Relaxed point defects in Dy6Ni16Si7 (Fm-3m)

Each is one defect in a periodic cell, named by the atoms that it adds and removes. Nearby atoms may have rearranged, and its site needn't be the most stable one. Unless it was free, the lattice is the bulk crystal's, which may come from another functional.

One interstitial H atom (Dy6HNi16Si7), relaxed in r2SCAN with the lattice free:
30
Lattice="5.8275 0 -5.8275 -5.8275 -5.8275 0 0 5.8275 -5.8275" pbc="T T T"
Ni 2.015 2.012 -9.658
Ni 3.832 3.83 -9.658
Dy 0.01 0.007 -9.19
Ni 3.832 2.012 -7.84
Ni 2.015 3.83 -7.84
Ni -1.401 -1.404 -7.246
Ni 1.421 -1.404 -7.246
Ni -1.401 1.418 -7.246
Ni 1.421 1.418 -7.246
Dy 0.01 -3.347 -5.835
Si -2.904 -2.906 -5.835
Dy -3.345 0.007 -5.835
Si 0.01 0.007 -5.835
Dy 3.364 0.007 -5.835
Dy 0.01 3.362 -5.835
Ni -1.401 -1.404 -4.424
Ni 1.421 -1.404 -4.424
Ni -1.401 1.418 -4.424
Ni 1.421 1.418 -4.424
Ni -1.995 -3.815 -3.83
Ni -3.813 -1.998 -3.83
Si -2.904 -5.82 -2.921
Si -5.818 -2.906 -2.921
Si 0.01 -2.906 -2.921
Si -2.904 0.007 -2.921
Dy 0.01 0.007 -2.481
Ni -3.813 -3.815 -2.013
Ni -1.995 -1.998 -2.013
H -5.818 -5.82 -0.008
Si -2.904 -2.906 -0.008
